Relaxed structures from a DFT study of N at the Σ5 (210)[001] symmetric tilt grain boundary in bcc W

They can include metastable forms and reference structures, such as a clean host or a free molecule. Learned potentials proposed many of the starting structures, and made any amorphous part.

A periodic cell (NW146), relaxed in r2SCAN with the first 21 atoms held:
147
Lattice="12.676 0 0 0 7.0861 0 0 0 26.4684" pbc="T T T"
W 3.169 1.642 0
W 10.769 1.749 0.143
W 0.669 1.755 0.319
W 5.544 4.136 1.034
W 2.366 4.169 1.057
W 8.754 4.179 1.052
W 11.907 4.211 1.064
W 7.132 6.47 1.429
W 4.016 6.428 1.463
W 10.299 6.393 1.517
W 0.834 6.362 1.565
W 5.504 6.362 24.903
W 2.322 6.428 25.006
W 8.715 6.393 24.951
W 11.882 6.47 25.039
W 0.794 4.136 25.435
W 3.972 4.169 25.412
W 7.107 4.211 25.404
W 10.26 4.179 25.416
W 5.669 1.755 26.15
W 8.245 1.749 26.325
W 5.561 1.442 2.293
W 8.784 1.413 2.39
W 2.384 1.392 2.483
W 11.902 1.378 2.518
W 0.8 3.526 3.135
W 3.966 3.541 3.1
W 7.157 3.548 3.089
W 10.336 3.539 3.114
W 5.566 5.7 3.704
W 8.733 5.691 3.737
W 2.395 5.675 3.762
W 11.903 5.672 3.778
W 0.811 0.687 4.524
W 3.987 0.695 4.481
W 7.145 0.702 4.452
W 10.31 0.694 4.505
W 2.393 2.831 5.234
W 5.562 2.835 5.18
W 8.732 2.834 5.199
W 11.9 2.833 5.25
W 0.809 4.959 5.91
W 3.979 4.959 5.876
W 7.143 4.966 5.866
W 10.312 4.961 5.887
W 5.558 0 6.577
W 2.397 7.073 6.62
W 8.725 7.085 6.593
W 11.895 7.073 6.631
W 0.806 2.099 7.344
W 3.977 2.111 7.327
W 7.14 2.112 7.31
W 10.307 2.111 7.334
W 2.394 4.241 8.02
W 5.558 4.242 7.971
W 8.722 4.241 7.979
W 11.89 4.24 8.027
W 3.97 6.375 8.716
W 7.138 6.385 8.695
W 10.31 6.375 8.722
W 0.804 6.361 8.755
W 5.558 1.4 9.446
W 2.39 1.361 9.487
W 8.717 1.4 9.453
W 11.89 1.362 9.496
W 0.802 3.477 10.098
W 3.982 3.535 10.106
W 10.291 3.533 10.11
W 7.134 3.552 10.086
W 5.543 5.693 10.72
W 8.727 5.691 10.723
W 2.363 5.612 10.877
W 11.913 5.608 10.873
W 3.951 0.671 11.698
W 7.139 0.723 11.668
W 10.324 0.672 11.713
W 0.791 0.788 11.791
W 2.44 2.893 12.171
W 5.566 2.902 12.168
W 8.696 2.913 12.171
W 11.827 2.911 12.178
N 0.798 5.908 12.237
W 7.116 5.327 12.886
W 4.599 5.439 13.179
W 9.625 5.461 13.19
W 2.125 5.187 13.622
W 12.104 5.23 13.613
W 0.783 2.855 14.297
W 3.953 2.916 14.297
W 10.296 2.928 14.296
W 7.125 2.971 14.267
W 5.577 0.645 14.677
W 8.666 0.65 14.682
W 2.411 0.737 14.823
W 11.829 0.74 14.829
W 7.118 5.647 15.525
W 3.931 5.695 15.705
W 10.3 5.699 15.712
W 0.777 5.737 15.789
W 5.526 3.547 16.341
W 8.71 3.549 16.344
W 2.347 3.56 16.376
W 11.885 3.566 16.377
W 7.116 1.392 16.947
W 0.776 1.432 17.033
W 3.946 1.41 17.002
W 10.284 1.414 17.006
W 5.541 6.394 17.715
W 8.692 6.395 17.72
W 2.366 6.403 17.779
W 11.863 6.404 17.784
W 7.117 4.257 18.429
W 0.775 4.262 18.506
W 3.945 4.259 18.466
W 10.285 4.26 18.477
W 5.531 2.127 19.118
W 8.698 2.13 19.124
W 2.358 2.13 19.154
W 11.865 2.132 19.158
W 7.117 0.005 19.825
W 0.77 0.017 19.902
W 3.945 0.009 19.856
W 10.281 0.013 19.872
W 2.358 4.977 20.598
W 5.53 4.976 20.563
W 8.699 4.978 20.573
W 11.865 4.979 20.606
W 3.945 2.845 21.24
W 7.114 2.848 21.214
W 0.771 2.849 21.293
W 10.277 2.846 21.264
W 5.529 0.702 21.942
W 2.347 0.708 21.994
W 8.7 0.707 21.961
W 11.863 0.714 22.016
W 3.943 5.688 22.709
W 7.112 5.683 22.688
W 10.278 5.699 22.732
W 0.769 5.709 22.77
W 5.54 3.535 23.334
W 8.677 3.548 23.349
W 2.371 3.55 23.368
W 11.854 3.554 23.379
W 7.11 1.384 23.949
W 3.955 1.401 23.987
W 10.226 1.418 24.076
W 0.775 1.447 24.176

A periodic cell (NW146), relaxed in r2SCAN with the first 21 atoms held:
147
Lattice="12.676 0 0 0 7.0861 0 0 0 26.4684" pbc="T T T"
W 3.169 1.642 0
W 10.769 1.749 0.143
W 0.669 1.755 0.319
W 5.544 4.136 1.034
W 2.366 4.169 1.057
W 8.754 4.179 1.052
W 11.907 4.211 1.064
W 7.132 6.47 1.429
W 4.016 6.428 1.463
W 10.299 6.393 1.517
W 0.834 6.362 1.565
W 5.504 6.362 24.903
W 2.322 6.428 25.006
W 8.715 6.393 24.951
W 11.882 6.47 25.039
W 0.794 4.136 25.435
W 3.972 4.169 25.412
W 7.107 4.211 25.404
W 10.26 4.179 25.416
W 5.669 1.755 26.15
W 8.245 1.749 26.325
W 5.562 1.448 2.294
W 8.787 1.422 2.396
W 2.384 1.403 2.486
W 11.903 1.388 2.52
W 0.799 3.539 3.137
W 3.967 3.555 3.104
W 7.159 3.559 3.093
W 10.337 3.553 3.122
W 5.57 5.712 3.703
W 8.736 5.704 3.74
W 2.394 5.691 3.762
W 11.901 5.688 3.785
W 0.808 0.707 4.53
W 3.989 0.713 4.479
W 7.149 0.719 4.457
W 10.312 0.711 4.512
W 2.392 2.852 5.234
W 5.565 2.855 5.182
W 8.735 2.854 5.21
W 11.899 2.854 5.259
W 0.805 4.982 5.913
W 3.979 4.986 5.878
W 7.148 4.988 5.871
W 10.315 4.984 5.902
W 2.389 0.016 6.615
W 5.565 0.025 6.576
W 8.732 0.02 6.601
W 11.895 0.012 6.653
W 3.973 2.14 7.321
W 7.149 2.141 7.316
W 10.313 2.136 7.349
W 0.801 2.135 7.356
W 2.389 4.274 8.011
W 5.56 4.27 7.966
W 8.728 4.274 8.001
W 11.895 4.266 8.051
W 3.969 6.418 8.71
W 7.146 6.418 8.704
W 0.797 6.403 8.766
W 10.316 6.403 8.761
W 5.557 1.442 9.446
W 2.376 1.426 9.465
W 8.733 1.425 9.46
W 11.892 1.403 9.528
W 0.811 3.564 10.141
W 3.978 3.57 10.098
W 7.131 3.57 10.095
W 10.296 3.562 10.137
W 5.554 5.714 10.677
W 2.431 5.717 10.792
W 8.678 5.715 10.786
W 11.891 5.661 10.953
W 3.944 0.787 11.686
W 7.162 0.788 11.688
W 0.774 0.657 11.784
W 10.329 0.657 11.78
W 2.404 2.938 12.175
W 8.698 2.943 12.174
W 5.55 2.989 12.177
W 11.888 2.954 12.202
N 5.548 6.824 12.588
W 4.193 5.265 12.996
W 6.913 5.271 12.987
W 1.708 5.396 13.295
W 9.391 5.411 13.289
W 11.886 5.311 13.585
W 0.771 2.879 14.305
W 3.928 2.884 14.291
W 7.158 2.888 14.289
W 10.315 2.883 14.302
W 5.541 0.553 14.598
W 2.384 0.659 14.749
W 8.694 0.658 14.744
W 11.876 0.709 14.807
W 3.892 5.613 15.589
W 7.181 5.61 15.585
W 0.776 5.678 15.755
W 10.3 5.676 15.753
W 5.537 3.502 16.329
W 2.345 3.512 16.361
W 8.731 3.512 16.357
W 11.877 3.532 16.384
W 0.781 1.383 17.023
W 3.948 1.356 16.965
W 7.12 1.357 16.959
W 10.294 1.383 17.018
W 2.371 6.362 17.746
W 5.534 6.354 17.671
W 8.699 6.363 17.738
W 11.876 6.37 17.781
W 3.948 4.222 18.438
W 7.118 4.221 18.431
W 0.78 4.226 18.497
W 10.291 4.227 18.491
W 2.364 2.096 19.138
W 5.53 2.09 19.107
W 8.701 2.096 19.129
W 11.873 2.1 19.161
W 3.946 7.062 19.832
W 7.112 7.061 19.821
W 0.782 7.072 19.892
W 10.287 7.071 19.877
W 5.529 4.949 20.548
W 2.363 4.949 20.585
W 8.699 4.952 20.573
W 11.872 4.954 20.605
W 3.945 2.82 21.227
W 7.112 2.821 21.211
W 0.777 2.824 21.288
W 10.281 2.824 21.269
W 5.527 0.681 21.936
W 2.352 0.687 21.986
W 8.701 0.685 21.962
W 11.869 0.693 22.016
W 3.945 5.671 22.7
W 7.11 5.665 22.683
W 10.282 5.683 22.733
W 0.775 5.692 22.764
W 5.539 3.522 23.331
W 2.374 3.537 23.366
W 8.676 3.535 23.35
W 11.858 3.54 23.38
W 7.11 1.373 23.948
W 3.956 1.39 23.984
W 10.229 1.409 24.077
W 0.78 1.438 24.174

A periodic cell (NW146), relaxed in r2SCAN with the first 21 atoms held:
147
Lattice="12.676 0 0 0 7.0861 0 0 0 26.4684" pbc="T T T"
W 3.169 1.642 0
W 10.769 1.749 0.143
W 0.669 1.755 0.319
W 5.544 4.136 1.034
W 2.366 4.169 1.057
W 8.754 4.179 1.052
W 11.907 4.211 1.064
W 7.132 6.47 1.429
W 4.016 6.428 1.463
W 10.299 6.393 1.517
W 0.834 6.362 1.565
W 5.504 6.362 24.903
W 2.322 6.428 25.006
W 8.715 6.393 24.951
W 11.882 6.47 25.039
W 0.794 4.136 25.435
W 3.972 4.169 25.412
W 7.107 4.211 25.404
W 10.26 4.179 25.416
W 5.669 1.755 26.15
W 8.245 1.749 26.325
W 5.558 1.449 2.297
W 8.784 1.422 2.391
W 2.384 1.403 2.484
W 11.903 1.389 2.521
W 0.802 3.54 3.137
W 3.966 3.556 3.109
W 7.155 3.561 3.093
W 10.336 3.555 3.118
W 5.564 5.714 3.707
W 8.731 5.706 3.735
W 2.398 5.693 3.769
W 11.906 5.689 3.778
W 0.814 0.708 4.53
W 3.986 0.714 4.487
W 7.141 0.721 4.456
W 10.31 0.713 4.504
W 2.395 2.853 5.244
W 5.558 2.857 5.192
W 8.728 2.857 5.2
W 11.902 2.856 5.251
W 0.813 4.984 5.913
W 3.976 4.984 5.89
W 7.138 4.991 5.87
W 10.312 4.99 5.89
W 2.399 0.014 6.644
W 5.55 0.024 6.584
W 8.718 0.027 6.59
W 11.906 0.018 6.627
W 3.971 2.139 7.341
W 7.133 2.144 7.315
W 10.312 2.143 7.331
W 0.811 2.137 7.356
W 2.391 4.267 8.043
W 5.553 4.277 7.993
W 8.72 4.274 7.973
W 11.897 4.276 8.02
W 7.129 6.421 8.703
W 10.311 6.422 8.717
W 0.811 6.405 8.767
W 3.966 6.405 8.753
W 2.387 1.405 9.523
W 5.54 1.431 9.453
W 8.716 1.446 9.451
W 11.902 1.427 9.474
W 0.79 3.565 10.141
W 3.978 3.567 10.132
W 7.139 3.576 10.095
W 10.294 3.572 10.104
W 8.716 5.72 10.677
W 5.591 5.723 10.782
W 11.843 5.717 10.798
W 2.386 5.663 10.948
W 7.11 0.796 11.678
W 10.333 0.787 11.704
W 0.822 0.658 11.784
W 3.941 0.664 11.776
W 5.567 2.943 12.171
W 2.381 2.957 12.2
W 8.712 2.996 12.178
W 11.864 2.953 12.179
N 8.707 6.83 12.591
W 7.332 5.278 12.98
W 10.052 5.27 13.007
W 4.849 5.407 13.282
W 12.529 5.425 13.306
W 2.352 5.316 13.581
W 0.803 2.89 14.303
W 3.936 2.887 14.302
W 7.098 2.897 14.288
W 10.325 2.891 14.295
W 8.706 0.559 14.6
W 5.553 0.662 14.739
W 2.365 0.715 14.8
W 11.86 0.672 14.758
W 7.064 5.617 15.58
W 10.349 5.621 15.598
W 3.939 5.683 15.746
W 0.786 5.682 15.759
W 8.707 3.509 16.332
W 2.363 3.538 16.381
W 5.513 3.518 16.354
W 11.895 3.52 16.366
W 0.779 1.389 17.023
W 3.945 1.387 17.012
W 7.119 1.362 16.958
W 10.289 1.365 16.973
W 5.541 6.368 17.732
W 8.705 6.359 17.675
W 2.36 6.377 17.777
W 11.864 6.369 17.752
W 7.121 4.227 18.429
W 10.287 4.228 18.448
W 0.776 4.232 18.499
W 3.944 4.233 18.48
W 5.533 2.1 19.123
W 8.704 2.097 19.113
W 11.865 2.103 19.144
W 2.357 2.104 19.156
W 7.127 7.066 19.822
W 10.284 7.07 19.847
W 0.764 7.078 19.892
W 3.944 7.073 19.862
W 2.356 4.957 20.597
W 5.534 4.954 20.563
W 8.703 4.955 20.559
W 11.863 4.956 20.594
W 3.944 2.826 21.245
W 7.118 2.826 21.211
W 0.768 2.829 21.288
W 10.28 2.826 21.251
W 5.531 0.684 21.943
W 2.344 0.691 21.994
W 8.705 0.688 21.954
W 11.862 0.697 22.008
W 3.943 5.675 22.71
W 7.117 5.669 22.684
W 10.28 5.685 22.722
W 0.767 5.695 22.765
W 5.541 3.524 23.336
W 8.679 3.538 23.345
W 2.369 3.54 23.369
W 11.853 3.543 23.376
W 7.114 1.376 23.948
W 3.954 1.393 23.987
W 10.228 1.41 24.073
W 0.773 1.439 24.174

A periodic cell (NW146), relaxed in r2SCAN with the first 21 atoms held:
147
Lattice="12.676 0 0 0 7.0861 0 0 0 26.4684" pbc="T T T"
W 3.169 1.642 0
W 10.769 1.749 0.143
W 0.669 1.755 0.319
W 5.544 4.136 1.034
W 2.366 4.169 1.057
W 8.754 4.179 1.052
W 11.907 4.211 1.064
W 7.132 6.47 1.429
W 4.016 6.428 1.463
W 10.299 6.393 1.517
W 0.834 6.362 1.565
W 5.504 6.362 24.903
W 2.322 6.428 25.006
W 8.715 6.393 24.951
W 11.882 6.47 25.039
W 0.794 4.136 25.435
W 3.972 4.169 25.412
W 7.107 4.211 25.404
W 10.26 4.179 25.416
W 5.669 1.755 26.15
W 8.245 1.749 26.325
W 5.557 1.449 2.298
W 8.784 1.422 2.391
W 2.382 1.401 2.486
W 11.903 1.389 2.523
W 0.801 3.54 3.14
W 3.964 3.555 3.109
W 7.154 3.558 3.091
W 10.335 3.552 3.117
W 5.562 5.712 3.706
W 8.729 5.705 3.736
W 2.394 5.691 3.772
W 11.902 5.688 3.779
W 0.811 0.707 4.533
W 3.984 0.713 4.487
W 7.141 0.719 4.455
W 10.309 0.709 4.505
W 2.391 2.85 5.245
W 5.557 2.856 5.189
W 8.729 2.853 5.197
W 11.9 2.854 5.255
W 0.808 4.985 5.919
W 3.973 4.985 5.89
W 7.138 4.987 5.866
W 10.312 4.985 5.89
W 2.393 0.012 6.647
W 5.551 0.023 6.581
W 8.719 0.022 6.591
W 11.899 0.014 6.634
W 3.972 2.139 7.335
W 7.136 2.141 7.31
W 10.306 2.139 7.332
W 0.801 2.136 7.356
W 2.386 4.267 8.045
W 5.553 4.278 7.986
W 8.719 4.27 7.972
W 11.888 4.275 8.031
W 7.13 6.415 8.697
W 10.31 6.412 8.723
W 0.808 6.404 8.793
W 3.955 6.409 8.757
W 5.557 1.434 9.439
W 8.713 1.435 9.447
W 2.38 1.411 9.512
W 11.877 1.421 9.479
W 0.78 3.565 10.134
W 3.986 3.57 10.114
W 7.142 3.586 10.091
W 10.278 3.572 10.112
W 8.718 5.731 10.704
W 5.558 5.732 10.773
W 2.397 5.642 10.941
W 11.846 5.708 10.868
W 3.961 0.716 11.723
W 10.307 0.726 11.711
W 7.123 0.755 11.658
W 0.776 0.688 11.765
W 5.578 2.925 12.159
W 8.698 2.921 12.175
W 11.835 2.93 12.175
W 2.391 3.004 12.158
N 2.389 6.86 12.73
W 7.277 5.362 12.926
W 9.835 5.4 13.093
W 4.823 5.33 13.267
W 12.309 5.303 13.418
W 2.266 5.083 13.727
W 0.787 2.825 14.295
W 3.933 2.832 14.292
W 10.316 2.929 14.288
W 7.109 2.951 14.274
W 5.578 0.635 14.7
W 8.693 0.609 14.673
W 2.374 0.695 14.684
W 11.835 0.673 14.762
W 7.115 5.63 15.546
W 3.946 5.662 15.731
W 10.333 5.656 15.65
W 0.773 5.685 15.78
W 5.521 3.515 16.34
W 8.713 3.521 16.338
W 2.358 3.505 16.386
W 11.893 3.521 16.368
W 7.125 1.366 16.943
W 0.779 1.381 17.017
W 3.948 1.371 16.995
W 10.287 1.378 16.982
W 5.55 6.366 17.721
W 8.706 6.364 17.705
W 2.365 6.372 17.763
W 11.861 6.369 17.763
W 7.122 4.23 18.425
W 0.778 4.226 18.5
W 3.949 4.227 18.468
W 10.289 4.232 18.461
W 5.537 2.1 19.115
W 8.704 2.103 19.116
W 11.867 2.103 19.146
W 2.361 2.096 19.152
W 7.125 7.068 19.82
W 0.77 7.075 19.892
W 3.947 7.069 19.854
W 10.285 7.073 19.857
W 2.359 4.956 20.59
W 5.534 4.954 20.561
W 8.703 4.955 20.566
W 11.866 4.955 20.599
W 3.945 2.824 21.238
W 7.117 2.828 21.21
W 0.771 2.828 21.287
W 10.281 2.827 21.257
W 5.531 0.685 21.94
W 2.347 0.689 21.992
W 8.704 0.69 21.956
W 11.865 0.697 22.01
W 3.945 5.673 22.706
W 7.116 5.67 22.685
W 10.281 5.686 22.725
W 0.77 5.694 22.765
W 5.542 3.524 23.335
W 8.679 3.538 23.346
W 2.371 3.539 23.367
W 11.855 3.542 23.378
W 7.113 1.376 23.948
W 3.956 1.392 23.985
W 10.229 1.41 24.074
W 0.775 1.44 24.174

A periodic cell (NW146), relaxed in r2SCAN with the first 21 atoms held:
147
Lattice="12.676 0 0 0 7.0861 0 0 0 26.4684" pbc="T T T"
W 3.169 1.642 0
W 10.769 1.749 0.143
W 0.669 1.755 0.319
W 5.544 4.136 1.034
W 2.366 4.169 1.057
W 8.754 4.179 1.052
W 11.907 4.211 1.064
W 7.132 6.47 1.429
W 4.016 6.428 1.463
W 10.299 6.393 1.517
W 0.834 6.362 1.565
W 5.504 6.362 24.903
W 2.322 6.428 25.006
W 8.715 6.393 24.951
W 11.882 6.47 25.039
W 0.794 4.136 25.435
W 3.972 4.169 25.412
W 7.107 4.211 25.404
W 10.26 4.179 25.416
W 5.669 1.755 26.15
W 8.245 1.749 26.325
W 5.561 1.449 2.294
W 8.787 1.422 2.395
W 2.383 1.402 2.487
W 11.903 1.386 2.521
W 0.799 3.539 3.139
W 3.966 3.553 3.103
W 7.159 3.557 3.091
W 10.338 3.552 3.122
W 5.568 5.711 3.703
W 8.736 5.703 3.739
W 2.395 5.69 3.763
W 11.903 5.687 3.787
W 0.809 0.706 4.532
W 3.988 0.71 4.48
W 7.149 0.717 4.455
W 10.313 0.711 4.511
W 2.392 2.851 5.238
W 5.564 2.853 5.179
W 8.735 2.854 5.208
W 11.9 2.852 5.26
W 0.808 4.984 5.918
W 3.978 4.982 5.879
W 7.148 4.986 5.866
W 10.316 4.986 5.902
W 2.393 0.013 6.622
W 5.563 0.021 6.576
W 8.73 0.02 6.598
W 11.899 0.011 6.658
W 3.977 2.136 7.323
W 7.144 2.14 7.31
W 10.31 2.139 7.343
W 0.809 2.135 7.355
W 2.396 4.275 8.022
W 5.56 4.268 7.965
W 8.725 4.278 7.994
W 11.899 4.266 8.053
W 3.969 6.409 8.715
W 7.144 6.414 8.697
W 0.798 6.404 8.79
W 10.324 6.409 8.766
W 5.559 1.435 9.44
W 8.715 1.434 9.447
W 2.4 1.42 9.47
W 11.897 1.41 9.518
W 0.819 3.563 10.133
W 3.992 3.571 10.107
W 7.124 3.585 10.092
W 10.286 3.569 10.119
W 5.551 5.731 10.699
W 8.71 5.728 10.782
W 2.425 5.711 10.855
W 11.885 5.641 10.951
W 3.964 0.725 11.698
W 10.303 0.715 11.731
W 7.146 0.753 11.662
W 0.811 0.688 11.763
W 2.427 2.916 12.169
W 5.562 2.913 12.173
W 8.681 2.934 12.162
W 11.876 3.009 12.159
N 11.87 6.868 12.734
W 6.936 5.374 12.937
W 4.371 5.371 13.071
W 9.383 5.338 13.29
W 1.894 5.289 13.397
W 11.948 5.089 13.733
W 0.777 2.823 14.296
W 10.312 2.837 14.293
W 3.929 2.924 14.285
W 7.142 2.956 14.274
W 5.548 0.607 14.669
W 8.666 0.644 14.707
W 2.404 0.666 14.749
W 11.866 0.698 14.694
W 7.127 5.636 15.554
W 3.897 5.655 15.633
W 10.289 5.67 15.742
W 0.783 5.684 15.774
W 5.524 3.524 16.332
W 8.718 3.52 16.346
W 2.34 3.52 16.361
W 11.874 3.509 16.39
W 7.108 1.372 16.943
W 0.773 1.381 17.016
W 3.944 1.377 16.973
W 10.284 1.377 17.002
W 5.528 6.366 17.698
W 8.684 6.37 17.727
W 2.369 6.371 17.755
W 11.866 6.374 17.769
W 3.941 4.234 18.448
W 7.112 4.233 18.426
W 0.774 4.228 18.498
W 10.282 4.23 18.48
W 2.358 2.104 19.139
W 5.526 2.103 19.108
W 8.694 2.105 19.122
W 11.864 2.1 19.158
W 3.942 7.072 19.84
W 7.109 7.07 19.819
W 0.772 7.077 19.891
W 10.28 7.075 19.87
W 2.357 4.956 20.589
W 5.525 4.955 20.554
W 8.694 4.958 20.572
W 11.865 4.959 20.599
W 3.941 2.827 21.232
W 7.109 2.829 21.21
W 0.77 2.829 21.287
W 10.276 2.827 21.263
W 5.525 0.687 21.937
W 2.346 0.693 21.987
W 8.698 0.69 21.959
W 11.863 0.697 22.014
W 3.942 5.675 22.702
W 7.109 5.671 22.684
W 10.277 5.686 22.729
W 0.769 5.696 22.764
W 5.538 3.525 23.331
W 8.675 3.538 23.349
W 2.371 3.54 23.367
W 11.854 3.544 23.378
W 7.109 1.376 23.948
W 3.954 1.392 23.984
W 10.226 1.411 24.074
W 0.776 1.44 24.174

A periodic cell (NW146), relaxed in r2SCAN with the first 21 atoms held:
147
Lattice="12.676 0 0 0 7.0861 0 0 0 26.4684" pbc="T T T"
W 3.169 1.642 0
W 10.769 1.749 0.143
W 0.669 1.755 0.319
W 5.544 4.136 1.034
W 2.366 4.169 1.057
W 8.754 4.179 1.052
W 11.907 4.211 1.064
W 7.132 6.47 1.429
W 4.016 6.428 1.463
W 10.299 6.393 1.517
W 0.834 6.362 1.565
W 5.504 6.362 24.903
W 2.322 6.428 25.006
W 8.715 6.393 24.951
W 11.882 6.47 25.039
W 0.794 4.136 25.435
W 3.972 4.169 25.412
W 7.107 4.211 25.404
W 10.26 4.179 25.416
W 5.669 1.755 26.15
W 8.245 1.749 26.325
W 5.567 1.444 2.297
W 8.792 1.414 2.391
W 2.393 1.396 2.483
W 11.911 1.382 2.519
W 0.81 3.529 3.132
W 3.975 3.546 3.105
W 7.164 3.549 3.09
W 10.344 3.543 3.115
W 5.577 5.703 3.707
W 8.742 5.693 3.737
W 2.41 5.681 3.766
W 11.916 5.678 3.776
W 0.826 0.695 4.525
W 4.001 0.702 4.483
W 7.155 0.707 4.454
W 10.322 0.696 4.499
W 2.41 2.836 5.24
W 5.574 2.841 5.192
W 8.745 2.836 5.196
W 11.917 2.839 5.245
W 0.83 4.966 5.903
W 3.997 4.968 5.882
W 7.157 4.97 5.866
W 10.332 4.969 5.884
W 5.577 0.003 6.584
W 8.742 0.004 6.588
W 11.928 0 6.626
W 2.42 7.077 6.631
W 0.835 2.116 7.349
W 3.993 2.124 7.329
W 7.162 2.121 7.307
W 10.336 2.121 7.323
W 2.414 4.246 8.032
W 8.75 4.242 7.963
W 11.929 4.248 8.011
W 5.587 4.253 7.999
W 3.973 6.377 8.718
W 7.168 6.38 8.693
W 10.349 6.392 8.701
W 0.839 6.382 8.754
W 5.572 1.385 9.443
W 2.42 1.372 9.517
W 8.756 1.404 9.454
W 11.928 1.404 9.482
W 0.826 3.537 10.126
W 10.328 3.547 10.094
W 3.994 3.571 10.107
W 7.174 3.554 10.1
W 8.777 5.666 10.668
W 11.898 5.674 10.789
W 5.602 5.764 10.827
W 2.434 5.623 10.954
N 5.461 0.725 11.418
W 10.447 0.739 11.71
W 0.898 0.627 11.761
W 7.465 0.622 11.775
W 5.558 2.689 12.081
W 2.417 2.892 12.178
W 8.76 2.935 12.181
W 11.888 2.999 12.19
W 3.758 0.364 12.503
W 7.36 5.26 12.989
W 9.926 5.472 13.018
W 12.428 5.479 13.329
W 4.857 5.056 13.361
W 2.296 5.221 13.611
W 3.89 2.799 14.33
W 0.775 2.923 14.308
W 7.064 2.882 14.253
W 10.316 2.995 14.28
W 8.681 0.615 14.671
W 11.808 0.718 14.748
W 2.264 0.74 14.847
W 5.525 0.653 14.823
W 7.044 5.647 15.561
W 10.292 5.67 15.62
W 3.888 5.714 15.716
W 0.73 5.71 15.769
W 5.48 3.538 16.343
W 8.671 3.531 16.323
W 2.325 3.556 16.397
W 11.86 3.556 16.371
W 0.737 1.418 17.047
W 3.918 1.405 17.036
W 7.097 1.385 16.963
W 10.252 1.402 16.975
W 5.514 6.377 17.735
W 8.678 6.378 17.7
W 2.329 6.398 17.784
W 11.828 6.394 17.761
W 7.093 4.245 18.422
W 0.745 4.256 18.506
W 3.921 4.254 18.477
W 10.256 4.251 18.456
W 5.513 2.116 19.127
W 8.68 2.119 19.117
W 2.332 2.124 19.168
W 11.838 2.127 19.151
W 7.103 7.079 19.824
W 0.745 0.008 19.899
W 3.922 0 19.867
W 10.261 0.005 19.857
W 2.337 4.972 20.601
W 5.515 4.966 20.566
W 8.683 4.969 20.567
W 11.843 4.972 20.602
W 3.928 2.839 21.247
W 7.102 2.839 21.213
W 0.752 2.842 21.293
W 10.262 2.841 21.258
W 5.518 0.695 21.945
W 2.331 0.702 21.998
W 8.691 0.7 21.958
W 11.847 0.708 22.013
W 3.931 5.683 22.713
W 7.105 5.678 22.686
W 10.269 5.694 22.726
W 0.755 5.705 22.768
W 5.534 3.531 23.338
W 8.67 3.544 23.348
W 2.362 3.547 23.37
W 11.845 3.55 23.378
W 3.949 1.398 23.988
W 7.106 1.381 23.95
W 10.221 1.415 24.073
W 0.769 1.444 24.176
